Relaxed surfaces of Y3Ir3Al (Cmcm)

Miller indices refer to the conventional cell with roughly a = 4.1 Å, b = 10.3 Å, c = 13.8 Å. A slab's termination, or an adsorbate's site, needn't be the most stable one. Unless it was free, the lattice is the bulk crystal's, which may come from another functional.

A (021) slab with H added as an adsorbate (8 Al, 1 H, 24 Ir and 24 Y atoms), relaxed in RPBE with the first 31 atoms held:
57
Lattice="8.2737 0 0 2.0684 14.8265 0 0 0 25.0336" pbc="T T F"
Al 2.069 14.582 6.497
Y 2.078 5.798 6.678
Y 6.197 5.79 6.677
Y 2.064 2.113 7.8
Y 6.211 2.109 7.799
Ir 4.034 14.017 7.8
Ir 8.377 14.017 7.798
Ir 8.272 4.266 7.943
Y 2.073 11.627 7.889
Y 6.198 11.62 7.875
Ir 4.139 4.273 7.952
Ir 4.133 6.947 8.394
Ir 8.279 6.918 8.418
Al 2.062 8.386 8.672
Al 6.212 8.376 8.657
Ir 4.147 9.772 9.179
Ir 8.264 9.771 9.204
Y 2.069 14.569 9.758
Y 6.205 14.584 9.771
Y 2.075 5.039 9.94
Y 6.2 5.037 9.941
Ir 4.18 12.387 9.869
Ir 8.229 12.385 9.863
Ir 4.136 2.631 9.986
Ir 8.275 2.631 9.98
Y 2.071 10.738 11.223
Y 6.203 10.737 11.233
Al 2.063 1.822 11.268
Al 6.211 1.82 11.266
Y 4.139 7.732 11.3
Y 8.271 7.731 11.311
Ir 4.136 0.976 12.52
Ir 8.274 1.003 12.545
Y 4.204 13.454 12.605
Y 8.209 13.45 12.606
Ir 2.118 6.091 12.668
Ir 6.154 6.084 12.659
Y 4.137 3.868 12.756
Y 8.273 3.9 12.767
Ir 2.077 8.702 13.333
Ir 6.197 8.693 13.362
Al 8.267 10.096 13.85
Al 4.143 10.11 13.856
Ir 2.061 11.541 14.098
Ir 6.21 11.604 14.066
Y 8.266 6.853 14.643
Ir 2.071 14.178 14.565
Y 2.073 1.532 14.736
Y 6.202 1.528 14.735
Ir 1.972 4.456 14.72
Ir 6.303 4.453 14.72
Y 4.147 6.86 14.658
Ir 6.205 14.273 14.884
H 4.138 0.815 15.884
Y 4.138 12.67 15.86
Y 8.274 12.66 15.861
Al 8.274 3.868 16.01

A (021) slab with H added as an adsorbate (8 Al, 1 H, 24 Ir and 24 Y atoms), relaxed in RPBE with the first 31 atoms held:
57
Lattice="8.2737 0 0 2.0684 14.8265 0 0 0 25.0336" pbc="T T F"
Al 2.069 14.582 6.497
Y 2.078 5.798 6.678
Y 6.197 5.79 6.677
Y 2.064 2.113 7.8
Y 6.211 2.109 7.799
Ir 4.034 14.017 7.8
Ir 8.377 14.017 7.798
Ir 8.272 4.266 7.943
Y 2.073 11.627 7.889
Y 6.198 11.62 7.875
Ir 4.139 4.273 7.952
Ir 4.133 6.947 8.394
Ir 8.279 6.918 8.418
Al 2.062 8.386 8.672
Al 6.212 8.376 8.657
Ir 4.147 9.772 9.179
Ir 8.264 9.771 9.204
Y 2.069 14.569 9.758
Y 6.205 14.584 9.771
Y 2.075 5.039 9.94
Y 6.2 5.037 9.941
Ir 4.18 12.387 9.869
Ir 8.229 12.385 9.863
Ir 4.136 2.631 9.986
Ir 8.275 2.631 9.98
Y 2.071 10.738 11.223
Y 6.203 10.737 11.233
Al 2.063 1.822 11.268
Al 6.211 1.82 11.266
Y 4.139 7.732 11.3
Y 8.271 7.731 11.311
Ir 4.137 0.941 12.529
Ir 8.274 0.991 12.533
Y 4.213 13.44 12.604
Y 8.197 13.437 12.605
Ir 2.118 6.082 12.666
Ir 6.156 6.096 12.661
Y 4.139 3.86 12.763
Y 8.271 3.895 12.774
Ir 2.076 8.694 13.322
Ir 6.197 8.706 13.382
Al 4.122 10.101 13.87
Al 8.287 10.089 13.864
Ir 6.209 11.55 14.045
Ir 2.062 11.54 14.11
Y 8.264 6.853 14.643
Ir 2.069 14.178 14.562
Y 2.046 1.528 14.747
Y 6.227 1.523 14.746
Ir 1.961 4.458 14.724
Ir 6.31 4.458 14.721
Y 4.149 6.85 14.657
Ir 6.204 14.357 14.83
Y 4.16 12.67 15.852
Y 8.247 12.664 15.853
Al 8.271 3.902 16.039
H 6.205 13.877 16.488

A (021) slab with CO added as an adsorbate (8 Al, 1 C, 24 Ir, 1 O and 24 Y atoms), relaxed in RPBE with the first 31 atoms held:
58
Lattice="8.2737 0 0 2.0684 14.8265 0 0 0 25.0336" pbc="T T F"
Al 2.069 14.582 6.497
Y 2.078 5.798 6.678
Y 6.197 5.79 6.677
Y 2.064 2.113 7.8
Y 6.211 2.109 7.799
Ir 4.034 14.017 7.8
Ir 8.377 14.017 7.798
Ir 8.272 4.266 7.943
Y 2.073 11.627 7.889
Y 6.198 11.62 7.875
Ir 4.139 4.273 7.952
Ir 4.133 6.947 8.394
Ir 8.279 6.918 8.418
Al 2.062 8.386 8.672
Al 6.212 8.376 8.657
Ir 4.147 9.772 9.179
Ir 8.264 9.771 9.204
Y 2.069 14.569 9.758
Y 6.205 14.584 9.771
Y 2.075 5.039 9.94
Y 6.2 5.037 9.941
Ir 4.18 12.387 9.869
Ir 8.229 12.385 9.863
Ir 4.136 2.631 9.986
Ir 8.275 2.631 9.98
Y 2.071 10.738 11.223
Y 6.203 10.737 11.233
Al 2.063 1.822 11.268
Al 6.211 1.82 11.266
Y 4.139 7.732 11.3
Y 8.271 7.731 11.311
Ir 4.136 1.013 12.524
Ir 8.273 0.937 12.597
Ir 6.169 6.071 12.649
Y 4.062 13.445 12.611
Y 8.347 13.442 12.611
Y 4.134 3.898 12.742
Ir 2.107 6.102 12.669
Y 8.274 3.872 12.773
Ir 2.08 8.711 13.34
Ir 6.197 8.681 13.345
Al 4.124 10.093 13.86
Al 8.291 10.077 13.858
Ir 2.065 11.616 14.027
Ir 6.213 11.467 14.14
Ir 6.206 14.155 14.52
Y 8.267 6.841 14.649
Y 2.111 1.554 14.731
Y 6.16 1.551 14.731
Ir 1.959 4.471 14.717
Ir 6.308 4.47 14.72
Y 4.144 6.862 14.66
Ir 2.069 14.417 15.026
Y 4.198 12.604 15.837
Y 8.219 12.6 15.84
Al 8.272 3.883 16.021
C 2.074 14.495 16.878
O 2.079 14.57 18.073

A (021) slab with CO added as an adsorbate (8 Al, 1 C, 24 Ir, 1 O and 24 Y atoms), relaxed in RPBE with the first 31 atoms held:
58
Lattice="8.2737 0 0 2.0684 14.8265 0 0 0 25.0336" pbc="T T F"
Al 2.069 14.582 6.497
Y 2.078 5.798 6.678
Y 6.197 5.79 6.677
Y 2.064 2.113 7.8
Y 6.211 2.109 7.799
Ir 4.034 14.017 7.8
Ir 8.377 14.017 7.798
Ir 8.272 4.266 7.943
Y 2.073 11.627 7.889
Y 6.198 11.62 7.875
Ir 4.139 4.273 7.952
Ir 4.133 6.947 8.394
Ir 8.279 6.918 8.418
Al 2.062 8.386 8.672
Al 6.212 8.376 8.657
Ir 4.147 9.772 9.179
Ir 8.264 9.771 9.204
Y 2.069 14.569 9.758
Y 6.205 14.584 9.771
Y 2.075 5.039 9.94
Y 6.2 5.037 9.941
Ir 4.18 12.387 9.869
Ir 8.229 12.385 9.863
Ir 4.136 2.631 9.986
Ir 8.275 2.631 9.98
Y 2.071 10.738 11.223
Y 6.203 10.737 11.233
Al 2.063 1.822 11.268
Al 6.211 1.82 11.266
Y 4.139 7.732 11.3
Y 8.271 7.731 11.311
Ir 8.274 1.008 12.532
Ir 4.137 0.948 12.565
Y 8.18 13.449 12.618
Y 4.231 13.45 12.617
Ir 2.123 6.078 12.654
Ir 6.152 6.097 12.659
Y 4.139 3.857 12.756
Y 8.272 3.909 12.761
Ir 2.074 8.69 13.324
Ir 6.198 8.705 13.369
Al 4.141 10.094 13.862
Al 8.267 10.084 13.856
Ir 2.062 11.497 14.113
Ir 6.208 11.601 14.053
Ir 2.07 14.157 14.532
Y 8.27 6.864 14.644
Y 2.034 1.546 14.727
Y 6.239 1.543 14.726
Ir 1.96 4.471 14.717
Ir 6.315 4.47 14.714
Y 4.145 6.854 14.659
Ir 6.205 14.385 15.047
Y 4.096 12.604 15.847
Y 8.313 12.598 15.848
Al 8.273 3.914 16.035
C 6.21 14.713 16.87
O 4.15 0.115 18.043

A (021) slab (8 Al, 24 Ir and 24 Y atoms), relaxed in RPBE with the first 31 atoms held:
56
Lattice="8.2737 0 0 2.0684 14.8265 0 0 0 25.0336" pbc="T T F"
Al 2.069 14.582 6.497
Y 2.078 5.798 6.678
Y 6.197 5.79 6.677
Y 2.064 2.113 7.8
Y 6.211 2.109 7.799
Ir 4.034 14.017 7.8
Ir 8.377 14.017 7.798
Ir 8.272 4.266 7.943
Y 2.073 11.627 7.889
Y 6.198 11.62 7.875
Ir 4.139 4.273 7.952
Ir 4.133 6.947 8.394
Ir 8.279 6.918 8.418
Al 2.062 8.386 8.672
Al 6.212 8.376 8.657
Ir 4.147 9.772 9.179
Ir 8.264 9.771 9.204
Y 2.069 14.569 9.758
Y 6.205 14.584 9.771
Y 2.075 5.039 9.94
Y 6.2 5.037 9.941
Ir 4.18 12.387 9.869
Ir 8.229 12.385 9.863
Ir 4.136 2.631 9.986
Ir 8.275 2.631 9.98
Y 2.071 10.738 11.223
Y 6.203 10.737 11.233
Al 2.063 1.822 11.268
Al 6.211 1.82 11.266
Y 4.139 7.732 11.3
Y 8.271 7.731 11.311
Ir 4.137 1.015 12.549
Ir 8.274 1.014 12.557
Y 4.145 13.438 12.591
Y 8.265 13.434 12.592
Ir 2.113 6.093 12.669
Ir 6.159 6.091 12.664
Y 4.137 3.89 12.765
Y 8.272 3.909 12.779
Ir 2.078 8.697 13.335
Ir 6.198 8.696 13.361
Al 4.131 10.099 13.877
Al 8.28 10.088 13.867
Ir 6.209 11.528 14.138
Ir 2.063 11.554 14.115
Ir 2.071 14.202 14.59
Ir 6.204 14.204 14.587
Y 2.063 1.543 14.733
Y 6.211 1.538 14.733
Ir 1.965 4.464 14.737
Ir 6.305 4.462 14.736
Y 4.143 6.857 14.665
Y 8.268 6.854 14.651
Y 4.15 12.683 15.855
Y 8.263 12.675 15.856
Al 8.272 3.901 16.039
